Relaxed structures from a DFT study of the asymmetric 64° grain boundary (7 -5 10)/(3 -1 22) in C11b WSi2

They can include metastable forms and reference structures, such as a clean host or a free molecule. Learned potentials proposed many of the starting structures, and made any amorphous part.

A form of the boundary (184 Si and 92 W atoms), relaxed in r2SCAN:
276
Lattice="10.1316 0 0.0045 -2.0605 11.8282 -0.0055 0.8014 -4.7636 31.7365" pbc="T T T"
Si 7.096 2.304 0.082
W 0.995 6.911 0.154
Si 5.03 11.519 0.299
Si 1.013 4.304 0.399
W 5.044 8.919 0.491
Si 1.004 1.69 0.638
Si 5.054 6.31 0.721
W -1.047 10.919 0.826
Si 5.048 3.693 0.969
Si -1.032 8.316 1.033
W 5.069 1.093 1.179
Si 9.095 5.688 1.294
Si 3.023 10.319 1.384
W 9.11 3.086 1.535
Si 3.021 7.694 1.63
Si 9.128 0.482 1.758
W 3.032 5.083 1.854
Si 7.061 9.699 1.985
Si 3.048 2.486 2.085
W 7.074 7.089 2.174
Si 3.047 -0.121 2.302
Si 7.085 4.487 2.413
W 0.994 9.094 2.469
Si 7.086 1.861 2.695
Si 1.002 6.49 2.7
W 5.048 11.098 2.878
Si 1.015 3.858 3.012
Si 5.045 8.498 3.05
W 1.007 1.266 3.211
Si 5.052 5.883 3.35
Si -1.035 10.491 3.38
W 5.078 3.276 3.549
Si -1.026 7.878 3.594
Si 5.088 0.657 3.761
W 9.115 5.25 3.858
Si 3.031 9.884 3.962
Si 9.115 2.626 4.129
W 3.011 7.278 4.147
Si 9.121 0.026 4.387
Si 3.061 4.687 4.5
W 7.078 9.246 4.521
Si 3.057 2.015 4.663
W 3.054 -0.55 4.778
Si 7.098 6.71 4.766
Si 7.08 4.076 5.014
Si 1.023 8.742 5.035
Si 1.006 5.975 5.177
W 7.085 1.42 5.301
Si 4.958 8.061 5.532
W 1.009 3.373 5.552
Si 5.071 10.634 5.574
Si 1.069 0.782 5.881
W 5.061 5.485 5.919
Si -1.065 10.066 5.897
Si 5.079 2.902 6.119
W -0.888 7.429 6.097
Si 5.034 0.115 6.309
Si 9.199 4.782 6.483
W 2.977 9.477 6.529
Si 8.977 2.205 6.764
W 9.147 -0.472 6.964
Si 3.05 3.932 6.967
Si 1.729 7.283 7.038
Si 7.451 6.217 7.128
W 3.155 1.486 7.255
W 7.009 3.762 7.596
Si 0.247 9.133 7.659
Si 4.104 7.756 7.767
Si 7.082 8.955 8.021
Si 1.49 -0.434 8.129
Si 5.798 1.591 8.123
Si 0.86 4.502 8.074
W 3.013 5.75 8.494
Si 4.838 -0.957 8.695
Si 9.814 1.157 8.837
W 5.927 6.604 8.828
Si 1.618 2.423 8.954
W -1.168 7.552 9.012
Si 7.842 -0.071 9.091
Si 4.972 4.29 9.159
W 1.916 8.506 9.362
Si 8.038 5.208 9.497
W 4.938 9.459 9.614
Si 3.864 1.868 9.758
Si 0.885 6.237 9.865
W 10.009 -1.378 9.97
Si 7.086 2.844 10.018
W 2.981 -0.419 10.329
Si 3.919 7.168 10.316
Si -0.086 3.705 10.455
W 5.966 0.493 10.571
Si 6.967 8.098 10.551
Si 2.924 4.746 10.783
Si -0.137 9.073 10.796
W 8.954 1.459 11.092
Si 5.982 5.694 11.137
Si 2.887 10.018 11.18
W 1.935 2.439 11.438
Si 8.01 -0.883 11.523
Si -1.146 6.702 11.452
W 4.971 3.333 11.609
Si 0.921 0.111 11.804
Si 1.875 7.657 11.795
W 8.004 4.343 12.001
Si 4.949 8.624 12.122
Si 3.929 1.014 12.207
W 0.872 5.293 12.32
Si 7.989 9.58 12.445
Si 6.967 1.995 12.542
W 3.936 6.253 12.709
Si 2.927 -1.309 12.765
Si -0.112 2.94 12.916
W 6.96 7.231 13.039
Si 5.975 -0.356 13.113
Si 2.94 3.911 13.228
W -0.133 8.186 13.354
Si 9.019 0.591 13.478
Si 5.967 4.87 13.558
W 2.915 9.131 13.68
Si 1.917 1.542 13.815
Si 8.992 5.834 13.893
W 8.001 -1.74 14.018
Si 4.953 2.511 14.129
Si 1.894 6.786 14.228
W 0.91 -0.785 14.348
Si 7.988 3.471 14.471
Si 4.934 7.748 14.579
W 3.957 0.166 14.688
Si 0.899 4.433 14.812
Si 7.971 8.702 14.909
W 6.976 1.128 15.026
Si 2.941 -2.17 15.233
Si 3.934 5.395 15.156
W -0.113 2.093 15.381
Si 6.965 6.35 15.487
Si 5.978 -1.214 15.576
W 2.932 3.053 15.704
Si -0.127 7.309 15.818
Si 9.014 -0.257 15.916
W 5.954 4 16.03
Si 1.921 0.702 16.247
Si 2.909 8.267 16.158
W 8.999 4.96 16.353
Si 5.945 9.222 16.501
Si 4.952 1.657 16.579
W 1.91 5.924 16.708
Si 0.916 -1.65 16.825
Si 7.987 2.619 16.922
W 4.929 6.887 17.047
Si 3.953 -0.696 17.155
Si 0.898 3.582 17.263
W 7.977 7.837 17.386
Si 6.992 0.266 17.506
Si 3.933 4.542 17.605
W 0.886 8.792 17.716
Si -0.106 1.219 17.841
Si 6.97 5.51 17.919
W 5.972 -2.079 18.054
Si 2.92 2.182 18.177
Si -0.132 6.461 18.256
W 9.019 -1.133 18.381
Si 5.946 3.142 18.506
Si 2.912 7.408 18.621
W 1.926 -0.179 18.695
Si 8.999 4.112 18.818
W 4.951 0.8 19.026
Si 5.96 8.362 18.969
Si 1.919 5.058 19.192
Si 0.897 -2.528 19.289
W 8.015 1.759 19.414
Si 4.957 6.039 19.528
Si 3.938 -1.572 19.613
W 0.882 2.709 19.733
Si 7.011 -0.605 19.939
Si 7.965 6.941 19.931
W 3.916 3.719 20.125
Si 0.876 7.935 20.211
Si 10.033 0.35 20.282
W 6.952 4.613 20.296
Si 6 -2.966 20.554
Si 2.905 1.358 20.598
W -0.067 5.593 20.643
Si 9.024 -2.021 20.938
Si 5.962 2.307 20.951
Si 1.919 -1.046 21.183
W 2.921 6.559 21.164
Si 8.972 3.348 21.279
Si 4.968 -0.116 21.418
W 5.905 7.471 21.405
Si 1.801 4.209 21.716
W -1.122 8.43 21.765
Si 8.001 0.816 21.869
Si 5.023 5.184 21.976
W 3.949 -2.407 22.12
Si 0.849 1.844 22.237
W 6.971 -1.453 22.372
Si 3.914 2.762 22.576
Si 1.045 7.123 22.644
W 10.055 -0.5 22.722
Si 7.268 4.629 22.78
W 2.96 0.448 22.906
Si -0.927 5.895 22.897
Si 4.049 8.01 23.039
W 5.873 1.302 23.24
Si 3.089 5.461 23.611
Si 7.397 7.486 23.605
Si 1.805 -1.903 23.713
Si 8.026 2.55 23.661
Si 4.783 -0.703 23.968
Si 8.64 -2.081 24.076
W 1.878 3.29 24.138
W 5.731 5.566 24.479
Si 1.435 0.835 24.606
Si 7.157 -0.23 24.696
Si 5.836 3.121 24.768
W -0.26 7.524 24.77
Si -0.09 4.847 24.97
W 5.909 -2.425 25.205
Si -0.313 2.271 25.252
Si 3.852 6.937 25.425
W 9.775 -0.377 25.638
Si 3.807 4.15 25.615
Si 9.951 -3.014 25.838
W 3.826 1.567 25.815
Si 7.818 6.27 25.854
Si 3.816 -3.581 26.16
Si 3.929 -1.009 26.202
W 7.878 3.679 26.182
W 1.801 5.632 26.433
Si 7.88 1.077 26.558
Si 7.864 -1.69 26.699
Si 1.807 2.976 26.72
Si 1.788 0.342 26.968
W 5.833 7.602 26.956
Si 5.83 5.037 27.071
W 1.808 -2.193 27.213
Si 5.825 2.365 27.234
Si -0.235 7.026 27.347
W 5.876 -0.226 27.587
Si -0.228 4.427 27.606
Si 5.855 -2.831 27.772
W -0.229 1.802 27.876
Si 3.799 6.395 27.973
Si 9.913 -0.826 28.141
W 3.808 3.777 28.185
Si 9.921 -3.439 28.354
Si 3.835 1.17 28.385
W 7.88 5.786 28.524
Si 3.842 -1.446 28.684
Si 7.871 3.194 28.722
W 3.839 -4.046 28.856
Si 7.885 0.562 29.035
Si 1.801 5.191 29.039
W 7.892 -2.041 29.265
Si 1.801 2.565 29.322
Si 5.84 7.173 29.433
W 1.813 -0.037 29.56
Si 5.839 4.567 29.649
Si 1.826 -2.646 29.749
W 5.855 1.969 29.88
Si -0.242 6.57 29.977
Si 5.865 -0.642 30.105
W -0.224 3.966 30.2
Si 5.864 -3.266 30.351
Si -0.209 1.364 30.44
W 3.817 5.959 30.555
Si 9.918 -1.264 30.701
Si 3.838 3.36 30.765
W 9.933 -3.867 30.908
Si 3.833 0.742 31.013
Si 7.883 5.362 31.096
W 3.842 -1.867 31.243
Si 7.874 2.748 31.336
Si 3.857 -4.467 31.435
W 7.891 0.141 31.58
Si 1.79 4.749 31.653

A form of the boundary (184 Si and 92 W atoms), relaxed in r2SCAN:
276
Lattice="10.1316 0 0.0058 -2.0605 11.8282 -0.0023 0.7629 -4.7659 31.7535" pbc="T T T"
Si 7.093 2.305 0.075
W 0.994 6.911 0.155
Si 5.029 11.521 0.299
Si 1.013 4.304 0.405
W 5.044 8.92 0.488
Si 1.004 1.689 0.64
Si 5.053 6.31 0.719
W -1.046 10.918 0.826
Si 5.05 3.693 0.972
Si -1.032 8.316 1.033
W 5.069 1.094 1.177
Si 9.095 5.688 1.295
Si 3.022 10.318 1.387
W 9.108 3.088 1.535
Si 3.02 7.695 1.629
Si 9.127 0.482 1.758
W 3.031 5.08 1.852
Si 7.059 9.7 1.979
Si 3.046 2.486 2.088
W 7.075 7.088 2.166
Si 3.047 -0.124 2.305
Si 7.088 4.488 2.414
W 0.991 9.093 2.479
Si 7.084 1.862 2.692
Si 0.998 6.484 2.705
W 5.048 11.098 2.875
Si 1.012 3.861 3.013
Si 5.042 8.498 3.046
W 1.005 1.265 3.208
Si 5.044 5.879 3.344
Si -1.035 10.49 3.383
W 5.077 3.275 3.55
Si -1.027 7.884 3.585
Si 5.084 0.655 3.76
W 9.121 5.255 3.869
Si 3.028 9.884 3.972
Si 9.114 2.627 4.125
W 3.016 7.278 4.118
Si 9.117 0.027 4.385
Si 3.042 4.693 4.503
W 7.07 9.248 4.515
Si 3.058 2.008 4.664
Si 7.069 6.713 4.732
W 3.05 -0.554 4.78
Si 7.081 4.072 5.011
Si 1.081 8.671 5.08
Si 1.032 6.033 5.234
W 7.085 1.426 5.297
W 1.009 3.354 5.548
Si 4.931 8.071 5.541
Si 5.068 10.636 5.58
Si 1.071 0.777 5.881
W 5.041 5.486 5.914
Si -1.091 10.068 5.885
Si 5.073 2.909 6.119
W -0.944 7.434 6.08
Si 5.054 0.104 6.29
Si 9.197 4.774 6.495
W 2.995 9.502 6.549
Si 8.98 2.202 6.756
W 9.143 -0.474 6.966
Si 3.037 3.916 6.967
Si 7.367 6.211 7.07
W 3.176 1.461 7.261
Si 0.457 9.201 7.477
W 7.001 3.771 7.596
Si 0.876 6.769 7.642
Si 3.989 7.704 7.75
Si 7.149 8.914 7.976
Si 1.466 -0.478 8.135
Si 5.82 1.591 8.103
Si 0.837 4.325 8.073
W 2.941 5.719 8.522
Si 4.809 -0.951 8.697
Si 9.765 1.139 8.84
W 5.894 6.614 8.816
Si 1.646 2.237 9.013
Si 7.799 -0.084 9.079
W -1.143 7.563 9.05
Si 4.944 4.297 9.161
W 1.912 8.491 9.361
Si 8.02 5.236 9.502
W 4.912 9.459 9.582
Si 3.903 1.875 9.767
W 9.982 -1.378 9.984
Si 7.072 2.86 10.025
Si 0.875 6.238 10
W 2.955 -0.407 10.326
Si 3.898 7.161 10.309
Si -0.103 3.688 10.444
Si 6.953 8.107 10.543
W 5.95 0.499 10.585
Si 2.908 4.727 10.787
Si -0.145 9.083 10.81
W 8.933 1.463 11.098
Si 5.966 5.7 11.134
Si 2.873 10.023 11.179
Si 7.989 -0.886 11.519
W 1.919 2.439 11.455
Si -1.175 6.71 11.469
W 4.959 3.339 11.62
Si 0.894 0.108 11.813
Si 1.87 7.675 11.814
W 7.985 4.351 12.011
Si 4.931 8.625 12.12
Si 3.913 1.018 12.215
W 0.853 5.284 12.351
Si 7.97 9.582 12.449
Si 6.951 1.996 12.55
W 3.92 6.259 12.714
Si 2.909 -1.301 12.776
Si -0.134 2.943 12.925
W 6.938 7.236 13.045
Si 5.958 -0.352 13.118
Si 2.93 3.919 13.244
W -0.145 8.191 13.365
Si 9 0.592 13.485
Si 5.951 4.875 13.565
W 2.898 9.137 13.687
Si 1.898 1.544 13.827
Si 8.973 5.838 13.906
W 7.981 -1.738 14.022
Si 4.937 2.513 14.138
Si 1.879 6.789 14.241
W 0.893 -0.783 14.357
Si 7.971 3.475 14.479
Si 4.916 7.752 14.585
W 3.941 0.169 14.697
Si 0.881 4.433 14.827
Si 7.954 8.706 14.916
W 6.957 1.131 15.033
Si 2.925 -2.165 15.245
Si 3.917 5.4 15.164
W -0.131 2.092 15.389
Si 6.948 6.356 15.495
Si 5.961 -1.211 15.584
W 2.916 3.054 15.715
Si -0.144 7.315 15.83
Si 8.996 -0.256 15.923
W 5.936 4.005 16.038
Si 2.891 8.27 16.169
Si 1.904 0.703 16.257
W 8.983 4.967 16.363
Si 5.927 9.225 16.508
Si 4.935 1.659 16.588
W 1.895 5.928 16.719
Si 0.898 -1.647 16.837
Si 7.971 2.626 16.925
W 4.911 6.891 17.056
Si 3.936 -0.693 17.168
Si 0.881 3.584 17.273
W 7.959 7.842 17.396
Si 6.973 0.27 17.511
Si 3.915 4.546 17.614
W 0.871 8.798 17.73
Si -0.121 1.221 17.847
Si 6.954 5.515 17.925
W 5.954 -2.078 18.066
Si 2.901 2.184 18.188
Si -0.148 6.467 18.267
W 8.997 -1.132 18.387
Si 5.922 3.141 18.509
Si 2.894 7.412 18.634
W 1.914 -0.177 18.708
Si 8.987 4.116 18.827
W 4.932 0.801 19.039
Si 5.943 8.36 18.977
Si 1.902 5.063 19.203
Si 0.882 -2.523 19.304
W 7.999 1.775 19.401
Si 4.939 6.041 19.537
Si 3.921 -1.566 19.632
W 0.868 2.709 19.742
Si 6.982 -0.616 19.938
Si 7.958 6.951 19.94
W 3.893 3.72 20.132
Si 0.863 7.945 20.233
Si -0.105 0.349 20.278
W 6.933 4.62 20.297
Si 5.979 -2.964 20.574
Si 2.887 1.359 20.619
W -0.081 5.597 20.655
Si 8.997 -2.023 20.943
Si 5.945 2.332 20.965
Si 1.9 -1.048 21.21
W 2.902 6.56 21.167
Si 8.955 3.371 21.309
Si 4.954 -0.102 21.443
W 5.897 7.466 21.427
Si 1.78 4.199 21.728
Si 7.977 0.821 21.752
W -1.129 8.437 21.769
Si 4.95 5.184 21.986
W 3.941 -2.4 22.171
Si 0.832 1.823 22.25
W 6.94 -1.432 22.392
Si 3.908 2.762 22.591
W 9.995 -0.503 22.702
Si 7.207 4.823 22.74
Si 1.053 7.143 22.674
W 2.958 0.445 22.936
Si -0.913 5.92 22.913
Si 4.043 8.01 23.055
W 5.911 1.34 23.23
Si 3.032 5.469 23.65
Si 7.386 7.537 23.617
Si 8.016 2.734 23.679
Si 1.703 -1.855 23.776
Si 4.863 -0.644 24.002
Si 7.976 0.29 24.111
W 1.851 3.288 24.157
Si 8.395 -2.142 24.275
W 5.676 5.599 24.492
Si 1.485 0.848 24.683
Si 5.816 3.143 24.785
W -0.291 7.533 24.786
Si -0.128 4.857 24.997
W 5.857 -2.443 25.204
Si -0.345 2.285 25.258
Si 3.798 6.955 25.462
Si 3.779 4.15 25.634
W 9.796 -0.375 25.672
W 3.811 1.573 25.838
Si 9.944 -3.009 25.868
Si 7.781 6.282 25.871
Si 3.784 -3.577 26.172
Si 3.922 -1.012 26.212
W 7.843 3.705 26.205
Si 7.82 1.026 26.518
W 1.767 5.633 26.455
Si 7.772 -1.611 26.673
Si 1.771 2.987 26.741
Si 1.783 0.347 27.021
W 5.802 7.613 26.973
Si 5.794 5.052 27.088
W 1.782 -2.189 27.238
Si 5.81 2.366 27.25
Si -0.265 7.032 27.367
W 5.836 -0.219 27.634
Si -0.262 4.433 27.627
Si 5.824 -2.825 27.781
W -0.269 1.805 27.884
Si 3.768 6.404 27.992
Si 9.88 -0.825 28.168
W 3.775 3.784 28.202
Si 9.887 -3.43 28.369
Si 3.808 1.181 28.408
W 7.847 5.795 28.544
Si 3.81 -1.439 28.706
Si 7.84 3.199 28.74
W 3.804 -4.039 28.877
Si 7.854 0.575 29.048
Si 1.768 5.197 29.061
W 7.861 -2.034 29.273
Si 1.764 2.571 29.338
Si 5.805 7.183 29.447
W 1.777 -0.029 29.586
Si 5.806 4.573 29.665
Si 1.793 -2.641 29.774
W 5.821 1.98 29.901
Si -0.274 6.577 29.995
Si 5.832 -0.636 30.124
W -0.256 3.971 30.217
Si 5.83 -3.258 30.366
Si -0.243 1.371 30.457
W 3.784 5.965 30.575
Si 9.884 -1.257 30.719
Si 3.803 3.366 30.781
W 9.898 -3.859 30.927
Si 3.799 0.75 31.034
Si 7.848 5.37 31.113
W 3.808 -1.861 31.265
Si 7.839 2.756 31.348
Si 3.823 -4.461 31.454
W 7.858 0.148 31.597
Si 1.759 4.754 31.677

A form of the boundary (184 Si and 92 W atoms), relaxed in r2SCAN:
276
Lattice="10.1316 0 0.0044 -2.0605 11.8282 -0.0122 4.6792 1.9761 31.7101" pbc="T T T"
W 5.066 0 0.004
Si 9.098 4.605 0.133
Si 3.013 9.224 0.183
W 9.114 2.003 0.353
Si 2.999 6.606 0.429
Si 7.066 11.231 0.525
W 3.027 4.003 0.699
Si 7.059 8.612 0.718
Si 3.048 1.393 0.913
W 7.081 6.009 0.992
Si 0.983 10.604 1.121
Si 7.097 3.397 1.236
W 0.989 7.989 1.317
Si 7.099 0.789 1.478
Si 0.996 5.403 1.583
W 5.047 9.995 1.632
Si 0.995 2.77 1.847
Si 5.041 7.406 1.815
W 1.024 0.187 2.028
Si 5.059 4.785 2.162
Si -1.03 9.406 2.171
W 5.058 2.192 2.374
Si 9.124 6.786 2.497
Si 3.015 11.404 2.536
W 9.125 4.175 2.735
Si 2.995 8.783 2.776
Si 9.144 1.562 2.962
W 3.018 6.175 3.003
Si 7.074 10.806 3.1
Si 3.023 3.563 3.266
W 7.067 8.189 3.282
Si 3.049 0.92 3.513
Si 7.1 5.579 3.558
W 0.995 10.151 3.615
W 7.106 0.353 3.95
Si 7.099 2.919 3.856
Si 1.011 7.597 4.091
Si 0.97 4.987 4.208
Si 5.044 9.61 4.212
Si 4.995 7.004 4.29
W 1.013 2.321 4.499
W 5.049 4.381 4.692
Si 9.081 8.964 4.67
Si -0.963 11.541 4.705
Si 5.117 1.694 5.021
Si 2.978 10.9 5.002
W 9.056 6.357 5.062
Si 9.184 3.738 5.435
W 3.081 8.354 5.362
Si 2.948 5.756 5.533
Si 9.026 1.083 5.601
W 7.112 10.341 5.613
Si 6.811 7.897 5.699
Si 3.118 2.947 5.786
Si 7.124 4.894 5.956
W 1.078 12.187 6.053
W 7.028 2.434 6.524
Si 4.902 6.68 6.675
Si 4.77 9.971 6.684
W 1.136 4.603 6.792
Si 8.542 8.812 7.042
Si 1.462 9.787 7.094
Si 3.715 12.056 7.104
Si 10.69 2.245 7.172
W 7.392 6.608 7.668
W 0.336 7.474 7.762
Si 7.218 11.801 7.843
Si 3.346 3.679 7.893
Si 6.488 4.292 8.186
W 3.393 8.427 8.185
Si 2.376 0.977 8.322
Si 9.394 5.215 8.301
W 6.45 9.442 8.539
Si 5.409 2.038 8.64
Si 2.331 6.142 8.592
W 9.451 10.442 8.758
Si 8.365 2.792 8.858
Si 5.416 7.218 9.098
W 2.295 11.396 9.11
Si 1.244 3.797 9.235
Si 8.476 8.102 9.416
W 5.334 12.388 9.453
Si 1.322 9.026 9.613
W 10.437 1.446 9.708
Si 4.407 4.799 9.679
Si 4.363 10.013 9.924
Si 7.42 5.75 10.022
W 3.363 2.451 10.155
Si 10.454 6.655 10.212
Si 7.376 10.94 10.314
W 6.384 3.406 10.568
Si 3.33 7.648 10.594
Si 0.299 11.905 10.661
W 9.412 4.311 10.808
Si 6.388 8.627 10.949
Si 5.377 1.022 11.026
W 2.326 5.292 11.147
Si 9.439 9.583 11.239
Si 8.403 1.976 11.338
W 5.366 6.26 11.517
Si 2.338 10.506 11.571
Si 11.44 2.953 11.689
W 8.436 7.225 11.861
Si 5.354 11.474 11.91
Si 4.354 3.929 12.074
W 1.306 8.174 12.153
Si 8.388 12.435 12.249
Si 7.414 4.888 12.414
W 4.349 9.141 12.488
Si 3.356 1.56 12.614
Si 10.438 5.833 12.703
W 7.402 10.102 12.825
Si 6.4 2.51 12.97
Si 3.329 6.797 13.042
W 0.293 11.058 13.145
Si 9.427 3.472 13.285
Si 6.388 7.762 13.384
W 3.325 12.005 13.498
Si 2.325 4.436 13.622
Si 9.425 8.716 13.712
W 8.431 1.132 13.829
Si 5.371 5.402 13.972
Si 2.319 9.663 14.031
W 11.459 2.092 14.164
Si 8.418 6.361 14.306
Si 5.361 10.622 14.369
W 4.358 3.053 14.515
Si 1.315 7.313 14.622
Si 8.399 11.582 14.71
W 7.404 4.013 14.855
Si 4.351 8.273 14.951
Si 1.3 12.539 15.052
W 10.439 4.965 15.183
Si 7.393 9.233 15.292
Si 6.397 1.668 15.392
W 3.338 5.925 15.51
Si 10.433 10.19 15.628
Si 9.431 2.627 15.729
W 6.382 6.887 15.847
Si 3.319 11.177 15.974
Si 2.317 3.615 16.074
W 9.412 7.88 16.192
Si 6.353 12.137 16.31
Si 5.357 4.571 16.41
W 2.311 8.839 16.519
Si 11.45 1.266 16.65
Si 8.399 5.531 16.751
W 5.347 9.792 16.847
Si 4.351 2.222 16.992
Si 11.436 6.492 17.081
W 8.392 10.751 17.188
Si 7.39 3.183 17.333
Si 4.332 7.443 17.396
W 1.292 11.713 17.538
Si 10.431 4.142 17.671
Si 7.379 8.403 17.73
W 4.319 12.673 17.873
Si 3.326 5.088 17.99
Si 10.425 9.368 18.08
W 9.425 1.799 18.205
Si 6.362 6.043 18.319
Si 3.323 10.333 18.418
W 12.458 2.747 18.557
Si 9.421 7.007 18.66
Si 6.35 11.294 18.732
W 5.349 3.702 18.878
Si 2.312 7.971 18.999
Si 9.394 12.245 19.089
W 8.401 4.664 19.215
Si 5.336 8.916 19.289
Si 4.362 1.369 19.453
W 11.445 5.63 19.55
Si 8.396 9.876 19.629
Si 7.396 2.331 19.793
W 4.314 6.579 19.842
Si 1.31 10.852 20.013
Si 10.413 3.298 20.132
W 7.384 7.544 20.185
Si 4.347 11.829 20.364
Si 3.311 4.221 20.463
W 10.424 8.512 20.556
Si 7.373 12.783 20.676
Si 6.362 5.177 20.754
W 3.339 9.493 20.894
Si 12.451 1.899 21.042
Si 9.42 6.156 21.108
W 6.367 10.398 21.135
Si 5.374 2.865 21.388
Si 2.296 7.149 21.49
W 9.387 11.353 21.547
Si 5.33 8.054 21.68
Si 8.387 3.792 21.778
Si 8.343 9.005 22.024
W 2.314 12.358 21.994
Si 11.428 4.778 22.089
W 7.416 1.416 22.249
Si 4.274 5.703 22.286
Si 11.506 10.007 22.468
W 10.456 2.408 22.592
Si 7.334 6.586 22.605
Si 4.386 11.012 22.844
W 3.299 3.362 22.944
Si 10.419 7.662 23.111
Si 7.341 11.766 23.062
W 6.3 4.363 23.163
Si 3.357 8.589 23.402
Si 10.375 12.828 23.38
W 9.358 5.378 23.517
Si 6.262 9.512 23.516
Si 9.404 10.125 23.809
Si 5.532 2.003 23.859
W 12.415 6.33 23.94
W 5.359 7.196 24.035
Si 2.06 11.56 24.531
Si 9.035 1.748 24.599
Si 11.288 4.018 24.609
Si 4.208 4.992 24.66
W 11.615 9.201 24.911
Si 7.98 3.834 25.018
Si 7.848 7.125 25.027
W 5.722 11.371 25.179
W 11.673 1.618 25.649
Si 5.626 8.91 25.746
Si 9.633 10.857 25.917
Si 5.939 5.908 26.004
W 5.638 3.463 26.09
Si 3.725 12.721 26.102
Si 9.802 8.048 26.169
W 9.669 5.45 26.34
Si 3.566 10.067 26.267
W 3.694 7.447 26.641
Si 9.772 2.905 26.7
Si 7.633 12.11 26.681
Si 13.713 2.263 26.997
Si 3.669 4.84 27.033
W 7.702 9.423 27.01
W 11.738 11.484 27.203
Si 7.755 6.8 27.412
Si 7.706 4.194 27.49
Si 11.78 8.817 27.494
Si 11.739 6.208 27.612
Si 5.651 10.885 27.846
W 5.644 13.451 27.752
W 11.755 3.653 28.087
Si 5.65 8.225 28.145
Si 9.702 12.884 28.189
W 5.683 5.615 28.42
Si 9.728 10.242 28.436
Si 5.676 2.998 28.602
W 9.733 7.629 28.699
Si 3.606 12.242 28.74
Si 9.755 5.021 28.926
W 3.625 9.629 28.967
Si 9.735 2.4 29.166
Si 3.626 7.019 29.205
W 7.692 11.613 29.329
Si 13.78 4.398 29.531
Si 7.691 9.02 29.54
W 11.726 13.617 29.675
Si 7.71 6.398 29.888
Si 11.755 11.034 29.855
W 7.703 3.809 30.071
Si 11.755 8.401 30.119
Si 5.652 13.015 30.224
W 11.762 5.816 30.385
Si 5.654 10.407 30.467
Si 11.767 3.2 30.581
W 5.669 7.795 30.71
Si 9.702 12.411 30.789
Si 5.691 5.192 30.984
W 9.723 9.801 31.003
Si 5.684 2.574 31.178
Si 9.751 7.198 31.273
W 3.636 11.802 31.349
Si 9.738 4.58 31.52
Si 3.653 9.2 31.57
